Relaxed structures: Fm-3m LuN(100) on P-4m2 AlInP2(100) [zincblende (110)]

6 cells of LuN(100) on 3 of AlInP2(100), with [011] along [011]; the film is strained by +4.3% and −1.9% in the plane and −0.2% along its normal. The learned potential PET-MAD placed the film on the substrate, for up to three pairs of terminations. DFT then relaxed up to 6 Å on each side of the interface, with the rest of the substrate held and the rest of the film rigid, and the same atoms of each slab alone.

The interface (15 Al, 15 In, 60 Lu, 60 N and 30 P atoms), relaxed in r2SCAN+rVV10:
180
Lattice="3.9996 5.688 0 -7.9992 5.688 0 0 0 56" pbc="T T F"
P -2.005 3.938 7.184
P 1.995 3.938 7.184
P -2.005 9.625 7.184
In -4.005 5.266 7.766
In -0.006 5.266 7.766
In -4.005 10.954 7.766
P 0 1.528 9.322
Al -1.999 2.82 9.273
P -4 7.216 9.322
P 0 7.216 9.322
Al -5.999 8.508 9.273
Al -1.999 8.508 9.273
P -1.998 4.105 11.315
P 2.001 4.105 11.315
P -1.999 9.793 11.315
In -3.997 5.67 11.362
In 0.002 5.67 11.362
In -3.997 11.358 11.362
P 0 1.55 13.33
Al -2 2.844 13.33
Al 2 2.844 13.33
P -4 7.238 13.33
P 0 7.238 13.33
Al -2 8.532 13.33
In 0 0 15.33
P -2 4.138 15.33
P 2 4.138 15.33
In -4 5.688 15.33
In 0 5.688 15.33
P -2 9.826 15.33
P 0 1.55 17.33
Al -2 2.844 17.33
Al 2 2.844 17.33
P -4 7.238 17.33
P 0 7.238 17.33
Al -2 8.532 17.33
In 0 0 19.33
P -2 4.138 19.33
P 2 4.138 19.33
In -4 5.688 19.33
In 0 5.688 19.33
P -2 9.826 19.33
P -0.002 1.542 21.306
P 0.014 7.3 21.297
Al -5.999 8.499 21.274
Al -1.965 2.882 21.376
P -4.008 7.189 21.351
Al -2.027 8.536 21.389
P 1.932 4.189 23.216
In -3.991 11.299 23.241
In -4.044 5.496 23.259
In -0.011 5.832 23.329
P -1.911 4.173 23.427
P -2.059 9.705 23.5
Al -6.003 8.136 24.737
P -4.041 7.067 25.213
P 0.021 1.366 25.305
P 0.118 7.384 25.295
Al -1.773 2.92 25.495
Al -2.049 8.235 25.584
N -1.582 3.424 27.366
N -2.139 8.271 27.559
Lu -1.804 5.726 27.698
Lu 2.687 6.48 27.749
Lu -3.864 2.984 27.793
Lu 0.834 3.782 27.844
Lu -6.476 4.948 27.798
Lu -4.538 7.653 27.815
N -4.177 5.189 27.93
N -4.904 9.978 27.877
N 0.491 5.993 27.975
N -6.695 7.197 27.99
N -1.853 5.745 30.041
N -1.194 1.024 30.084
N -3.829 2.883 30.088
N 0.758 3.784 30.129
N -6.535 4.77 30.095
Lu -4.16 5.302 30.109
Lu 0.454 6.206 30.114
Lu -6.886 7.158 30.138
N -4.436 7.656 30.142
Lu -2.185 8.132 30.109
Lu -4.838 9.988 30.127
Lu -1.527 3.343 30.158
Lu -1.183 0.993 32.452
Lu -3.85 2.889 32.452
N -1.517 3.363 32.452
Lu 0.816 3.837 32.452
Lu -6.516 4.785 32.452
N -4.183 5.259 32.452
Lu -1.85 5.733 32.452
N 0.483 6.207 32.452
N -6.849 7.155 32.452
Lu -4.516 7.629 32.452
N -2.183 8.103 32.452
N -4.85 9.999 32.452
N -1.183 0.993 34.804
N -3.85 2.889 34.804
Lu -1.517 3.363 34.804
N 0.816 3.837 34.804
N -6.516 4.785 34.804
Lu -4.183 5.259 34.804
N -1.85 5.733 34.804
Lu 0.483 6.207 34.804
Lu -6.849 7.155 34.804
N -4.516 7.629 34.804
Lu -2.183 8.103 34.804
Lu -4.85 9.999 34.804
Lu -1.183 0.993 37.156
Lu -3.85 2.889 37.156
N -1.517 3.363 37.156
Lu 0.816 3.837 37.156
Lu -6.516 4.785 37.156
N -4.183 5.259 37.156
Lu -1.85 5.733 37.156
N 0.483 6.207 37.156
N -6.849 7.155 37.156
Lu -4.516 7.629 37.156
N -2.183 8.103 37.156
N -4.85 9.999 37.156
N -1.183 0.993 39.508
N -3.85 2.889 39.508
Lu -1.517 3.363 39.508
N 0.816 3.837 39.508
N -6.516 4.785 39.508
Lu -4.183 5.259 39.508
N -1.85 5.733 39.508
Lu 0.483 6.207 39.508
Lu -6.849 7.155 39.508
N -4.516 7.629 39.508
Lu -2.183 8.103 39.508
Lu -4.85 9.999 39.508
Lu -1.183 0.993 41.861
Lu -3.85 2.889 41.861
N -1.517 3.363 41.861
Lu 0.816 3.837 41.861
Lu -6.516 4.785 41.861
N -4.183 5.259 41.861
Lu -1.85 5.733 41.861
N 0.483 6.207 41.861
N -6.849 7.155 41.861
Lu -4.516 7.629 41.861
N -2.183 8.103 41.861
N -4.85 9.999 41.861
N -1.183 0.993 44.212
N -3.85 2.889 44.212
Lu -1.517 3.363 44.212
N 0.816 3.837 44.212
N -6.516 4.785 44.212
Lu -4.183 5.259 44.212
N -1.85 5.733 44.212
Lu 0.483 6.207 44.212
Lu -6.849 7.155 44.212
N -4.516 7.629 44.212
Lu -2.183 8.103 44.212
Lu -4.85 9.999 44.212
Lu -1.181 0.993 46.542
Lu -3.848 2.889 46.542
Lu 0.819 3.837 46.542
Lu -6.514 4.785 46.542
Lu -1.848 5.733 46.542
Lu -4.514 7.629 46.542
N -1.517 3.365 46.562
N -4.183 5.261 46.562
N 0.483 6.209 46.562
N -6.849 7.157 46.562
N -2.183 8.105 46.562
N -4.85 10.001 46.562
N -1.182 0.995 48.831
N -3.849 2.89 48.831
Lu -1.516 3.363 48.829
N 0.818 3.839 48.831
N -6.515 4.787 48.831
Lu -4.182 5.259 48.829
N -1.849 5.735 48.831
Lu 0.484 6.207 48.829
Lu -6.848 7.155 48.829
N -4.515 7.631 48.831
Lu -2.182 8.103 48.829
Lu -4.849 9.999 48.829

The strained slab of Fm-3m LuN(100) alone (60 Lu and 60 N atoms), relaxed in r2SCAN+rVV10:
120
Lattice="3.9996 5.688 0 -7.9992 5.688 0 0 0 34.56" pbc="T T F"
Lu -1.177 0.983 6.781
Lu -3.843 2.879 6.781
N -1.51 3.354 6.803
Lu 0.823 3.827 6.781
Lu -6.51 4.775 6.781
N -4.176 5.25 6.803
Lu -1.843 5.723 6.781
N 0.49 6.198 6.803
N -6.843 7.146 6.803
Lu -4.51 7.619 6.781
N -2.176 8.094 6.803
N -4.843 9.991 6.803
N -1.177 0.984 9.051
N -3.843 2.88 9.051
Lu -1.51 3.353 9.059
N 0.823 3.828 9.051
N -6.509 4.776 9.051
Lu -4.177 5.249 9.059
N -1.843 5.724 9.051
Lu 0.49 6.197 9.059
Lu -6.843 7.145 9.059
N -4.509 7.62 9.051
Lu -2.177 8.093 9.059
Lu -4.843 9.989 9.059
Lu -1.177 0.983 11.399
Lu -3.843 2.879 11.399
N -1.51 3.353 11.399
Lu 0.823 3.827 11.399
Lu -6.51 4.775 11.399
N -4.177 5.249 11.399
Lu -1.843 5.723 11.399
N 0.49 6.197 11.399
N -6.843 7.145 11.399
Lu -4.51 7.619 11.399
N -2.177 8.093 11.399
N -4.843 9.989 11.399
N -1.177 0.983 13.751
N -3.843 2.879 13.751
Lu -1.51 3.353 13.751
N 0.823 3.827 13.751
N -6.51 4.775 13.751
Lu -4.177 5.249 13.751
N -1.843 5.723 13.751
Lu 0.49 6.197 13.751
Lu -6.843 7.145 13.751
N -4.51 7.619 13.751
Lu -2.177 8.093 13.751
Lu -4.843 9.989 13.751
Lu -1.177 0.983 16.103
Lu -3.843 2.879 16.103
N -1.51 3.353 16.103
Lu 0.823 3.827 16.103
Lu -6.51 4.775 16.103
N -4.177 5.249 16.103
Lu -1.843 5.723 16.103
N 0.49 6.197 16.103
N -6.843 7.145 16.103
Lu -4.51 7.619 16.103
N -2.177 8.093 16.103
N -4.843 9.989 16.103
N -1.177 0.983 18.455
N -3.843 2.879 18.455
Lu -1.51 3.353 18.455
N 0.823 3.827 18.455
N -6.51 4.775 18.455
Lu -4.177 5.249 18.455
N -1.843 5.723 18.455
Lu 0.49 6.197 18.455
Lu -6.843 7.145 18.455
N -4.51 7.619 18.455
Lu -2.177 8.093 18.455
Lu -4.843 9.989 18.455
Lu -1.177 0.983 20.807
Lu -3.843 2.879 20.807
N -1.51 3.353 20.807
Lu 0.823 3.827 20.807
Lu -6.51 4.775 20.807
N -4.177 5.249 20.807
Lu -1.843 5.723 20.807
N 0.49 6.197 20.807
N -6.843 7.145 20.807
Lu -4.51 7.619 20.807
N -2.177 8.093 20.807
N -4.843 9.989 20.807
N -1.177 0.983 23.159
N -3.843 2.879 23.159
Lu -1.51 3.353 23.159
N 0.823 3.827 23.159
N -6.51 4.775 23.159
Lu -4.177 5.249 23.159
N -1.843 5.723 23.159
Lu 0.49 6.197 23.159
Lu -6.843 7.145 23.159
N -4.51 7.619 23.159
Lu -2.177 8.093 23.159
Lu -4.843 9.989 23.159
Lu -1.175 0.983 25.489
Lu -3.841 2.879 25.489
N -1.51 3.355 25.509
Lu 0.825 3.827 25.489
Lu -6.508 4.775 25.489
N -4.177 5.251 25.509
Lu -1.841 5.723 25.489
N 0.489 6.199 25.509
N -6.843 7.147 25.509
Lu -4.508 7.619 25.489
N -2.177 8.095 25.509
N -4.843 9.991 25.509
N -1.176 0.985 27.778
N -3.842 2.881 27.778
Lu -1.509 3.353 27.775
N 0.824 3.829 27.778
N -6.509 4.777 27.778
Lu -4.176 5.249 27.775
N -1.842 5.725 27.778
Lu 0.49 6.197 27.775
Lu -6.842 7.145 27.775
N -4.509 7.621 27.778
Lu -2.176 8.093 27.775
Lu -4.842 9.989 27.775

The interface (15 Al, 15 In, 60 Lu, 60 N and 30 P atoms), relaxed in r2SCAN+rVV10:
180
Lattice="3.9996 5.688 0 -7.9992 5.688 0 0 0 56" pbc="T T F"
P -0.003 1.447 7.028
P -4.002 7.135 7.028
P -0.003 7.135 7.028
Al -2.002 2.474 7.702
Al -6.002 8.162 7.702
Al -2.002 8.162 7.702
In 0.002 0.021 9.153
In -3.998 5.709 9.153
In 0.002 5.709 9.153
P -2 4.163 9.321
P 2 4.163 9.321
P -2 9.851 9.321
P 0.001 1.526 11.24
P -3.999 7.214 11.24
P 0.001 7.214 11.24
Al -1.999 2.829 11.297
Al -5.998 8.517 11.297
Al -1.998 8.517 11.297
In 0 0 13.269
P -2 4.138 13.269
P 2 4.138 13.269
In -4 5.688 13.269
In 0 5.688 13.269
P -2 9.826 13.269
P 0 1.55 15.269
Al -2 2.844 15.269
Al 2 2.844 15.269
P -4 7.238 15.269
P 0 7.238 15.269
Al -2 8.532 15.269
In 0 0 17.269
P -2 4.138 17.269
P 2 4.138 17.269
In -4 5.688 17.269
In 0 5.688 17.269
P -2 9.826 17.269
P 0 1.55 19.269
Al -2 2.844 19.269
Al 2 2.844 19.269
P -4 7.238 19.269
P 0 7.238 19.269
Al -2 8.532 19.269
P 2.015 4.157 21.244
P -2.004 9.84 21.231
In 0.013 0.041 21.338
P -1.999 4.108 21.264
In -3.989 5.68 21.257
In -0.004 5.682 21.288
Al -2.01 2.76 23.228
Al -2.006 8.559 23.215
Al 2.004 2.923 23.269
P -0.039 7.207 23.332
P -4.009 7.272 23.262
P 0.045 1.553 23.406
In -3.958 5.409 24.916
In -0.01 5.366 25.116
P -2.008 3.928 25.225
P 2.08 4.082 25.282
P -1.992 9.654 25.265
In -7.866 5.616 25.418
N -7.612 5.805 27.757
Lu 0.115 2.467 27.903
Lu -2.607 4.293 27.942
Lu 2.044 5.294 27.932
Lu -3.285 8.946 27.875
N -2.263 1.891 28.036
N -0.21 4.878 27.961
Lu -5.238 6.199 27.998
N -2.955 6.665 27.958
Lu -0.552 7.227 27.995
N -4.832 3.84 28.096
N -5.553 8.466 28.079
N 0.081 2.417 30.203
Lu -0.255 4.794 30.249
N 2.114 5.257 30.245
Lu -7.595 5.722 30.247
N -3.247 9.07 30.221
Lu -2.229 1.96 30.255
Lu -4.934 3.84 30.27
N -2.543 4.325 30.272
N -5.27 6.184 30.253
Lu -2.91 6.669 30.261
N -0.599 7.145 30.252
Lu -5.579 8.592 30.253
N -2.246 1.942 32.591
Lu 0.087 2.416 32.591
N -4.913 3.838 32.591
Lu -2.58 4.312 32.591
N -0.247 4.786 32.591
Lu 2.087 5.26 32.591
N -7.579 5.734 32.591
Lu -5.246 6.208 32.591
N -2.913 6.682 32.591
Lu -0.58 7.156 32.591
N -5.579 8.578 32.591
Lu -3.246 9.052 32.591
Lu -2.246 1.942 34.944
N 0.087 2.416 34.944
Lu -4.913 3.838 34.944
N -2.58 4.312 34.944
Lu -0.247 4.786 34.944
N 2.087 5.26 34.944
Lu -7.579 5.734 34.944
N -5.246 6.208 34.944
Lu -2.913 6.682 34.944
N -0.58 7.156 34.944
Lu -5.579 8.578 34.944
N -3.246 9.052 34.944
N -2.246 1.942 37.296
Lu 0.087 2.416 37.296
N -4.913 3.838 37.296
Lu -2.58 4.312 37.296
N -0.247 4.786 37.296
Lu 2.087 5.26 37.296
N -7.579 5.734 37.296
Lu -5.246 6.208 37.296
N -2.913 6.682 37.296
Lu -0.58 7.156 37.296
N -5.579 8.578 37.296
Lu -3.246 9.052 37.296
Lu -2.246 1.942 39.648
N 0.087 2.416 39.648
Lu -4.913 3.838 39.648
N -2.58 4.312 39.648
Lu -0.247 4.786 39.648
N 2.087 5.26 39.648
Lu -7.579 5.734 39.648
N -5.246 6.208 39.648
Lu -2.913 6.682 39.648
N -0.58 7.156 39.648
Lu -5.579 8.578 39.648
N -3.246 9.052 39.648
N -2.246 1.942 42
Lu 0.087 2.416 42
N -4.913 3.838 42
Lu -2.58 4.312 42
N -0.247 4.786 42
Lu 2.087 5.26 42
N -7.579 5.734 42
Lu -5.246 6.208 42
N -2.913 6.682 42
Lu -0.58 7.156 42
N -5.579 8.578 42
Lu -3.246 9.052 42
Lu -2.246 1.942 44.352
N 0.087 2.416 44.352
Lu -4.913 3.838 44.352
N -2.58 4.312 44.352
Lu -0.247 4.786 44.352
N 2.087 5.26 44.352
Lu -7.579 5.734 44.352
N -5.246 6.208 44.352
Lu -2.913 6.682 44.352
N -0.58 7.156 44.352
Lu -5.579 8.578 44.352
N -3.246 9.052 44.352
N -2.246 1.944 46.702
Lu 0.089 2.416 46.682
N -4.913 3.84 46.702
Lu -2.578 4.312 46.682
N -0.247 4.788 46.702
Lu 2.089 5.26 46.682
N -7.579 5.736 46.702
Lu -5.244 6.208 46.682
N -2.913 6.684 46.702
Lu -0.578 7.156 46.682
N -5.579 8.58 46.702
Lu -3.244 9.052 46.682
Lu -2.245 1.941 48.968
N 0.088 2.417 48.971
Lu -4.912 3.838 48.968
N -2.579 4.313 48.971
Lu -0.246 4.785 48.968
N 2.088 5.261 48.971
Lu -7.578 5.734 48.968
N -5.245 6.209 48.971
Lu -2.912 6.681 48.968
N -0.579 7.157 48.971
Lu -5.578 8.578 48.968
N -3.245 9.053 48.971
